Relaxed structures: I4/m Nb4N5(001) on P63mc AlN(10-10)

2 cells of Nb4N5(001) on 6 of AlN(10-10), with [1-10] along [1-210]; the film is strained by +2.4% and −4.2% in the plane and +0.7% along its normal. The learned potential PET-MAD placed the film on the substrate, for up to three pairs of terminations. DFT then relaxed up to 6 Å on each side of the interface, with the rest of the substrate held and the rest of the film rigid, and the same atoms of each slab alone.

The strained slab of I4/m Nb4N5(001) alone (60 N and 48 Nb atoms), relaxed in r2SCAN+rVV10:
108
Lattice="9.3047 0 0 0 9.9436 0 0 0 25.6" pbc="T T F"
N 6.286 2.533 7.158
N 1.633 7.505 7.158
N 2.669 0.453 7.423
N 9.102 1.47 7.376
N 3.47 3.596 7.376
N 0.599 4.613 7.423
N 7.322 5.424 7.423
N 4.45 6.442 7.376
N 8.122 8.568 7.376
N 5.251 9.585 7.423
Nb 7.178 0.457 7.575
Nb 4.392 1.695 7.564
Nb 8.18 3.371 7.564
Nb 5.394 4.609 7.575
Nb 2.526 5.428 7.575
Nb 9.044 6.667 7.564
Nb 3.527 8.342 7.564
Nb 0.742 9.581 7.575
N 4.491 1.517 9.55
N 8.081 3.548 9.55
N 9.144 6.489 9.55
N 3.428 8.52 9.55
N 7.256 0.534 9.566
Nb 2.481 0.655 9.577
Nb 9.121 1.634 9.597
N 1.634 2.532 9.586
Nb 3.45 3.431 9.596
Nb 0.786 4.41 9.578
N 5.316 4.531 9.567
N 2.603 5.506 9.566
Nb 7.134 5.627 9.577
Nb 4.469 6.606 9.597
N 6.286 7.504 9.586
Nb 8.103 8.403 9.596
Nb 5.438 9.381 9.578
N 0.664 9.503 9.567
Nb 7.127 0.644 11.666
Nb 4.44 1.643 11.674
N 6.286 2.533 11.712
Nb 8.131 3.423 11.674
Nb 5.446 4.421 11.666
Nb 2.474 5.615 11.666
Nb 9.093 6.615 11.674
N 1.634 7.505 11.712
Nb 3.479 8.395 11.674
Nb 0.794 9.393 11.666
N 2.626 0.5 11.758
N 9.112 1.479 11.758
N 3.462 3.587 11.759
N 0.642 4.564 11.757
N 7.279 5.472 11.758
N 4.459 6.451 11.758
N 8.115 8.559 11.759
N 5.294 9.536 11.757
N 4.445 1.478 13.849
N 9.097 6.45 13.849
N 7.274 0.529 13.852
Nb 2.463 0.617 13.873
Nb 9.096 1.63 13.865
N 1.635 2.533 13.856
Nb 3.477 3.435 13.87
N 8.129 3.589 13.851
Nb 0.806 4.448 13.869
N 5.295 4.541 13.853
N 2.622 5.501 13.852
Nb 7.115 5.589 13.873
Nb 4.443 6.602 13.865
N 6.287 7.504 13.856
Nb 8.129 8.406 13.87
N 3.476 8.561 13.851
Nb 5.458 9.42 13.869
N 0.642 9.513 13.853
N 2.578 0.563 16.027
Nb 7.149 0.649 16.004
N 9.143 1.534 16.037
Nb 4.474 1.604 16.003
N 6.286 2.531 15.971
N 3.433 3.53 16.039
Nb 8.096 3.459 16.004
Nb 5.426 4.417 16.005
N 0.69 4.501 16.024
N 7.231 5.535 16.027
Nb 2.497 5.62 16.004
N 4.49 6.506 16.037
Nb 9.127 6.575 16.003
N 1.634 7.503 15.971
Nb 3.444 8.431 16.004
N 8.085 8.502 16.039
Nb 0.773 9.389 16.005
N 5.342 9.473 16.024
Nb 2.522 0.444 18.005
Nb 9.031 1.646 18.004
Nb 3.539 3.412 18.004
Nb 0.749 4.61 17.999
Nb 7.175 5.416 18.005
Nb 4.378 6.618 18.004
Nb 8.191 8.384 18.004
Nb 5.401 9.582 17.999
N 7.294 0.469 18.175
N 4.401 1.48 18.197
N 8.172 3.575 18.2
N 5.276 4.598 18.178
N 2.641 5.44 18.175
N 9.053 6.452 18.197
N 3.52 8.547 18.2
N 0.624 9.57 18.178
N 1.636 2.533 18.37
N 6.288 7.505 18.37
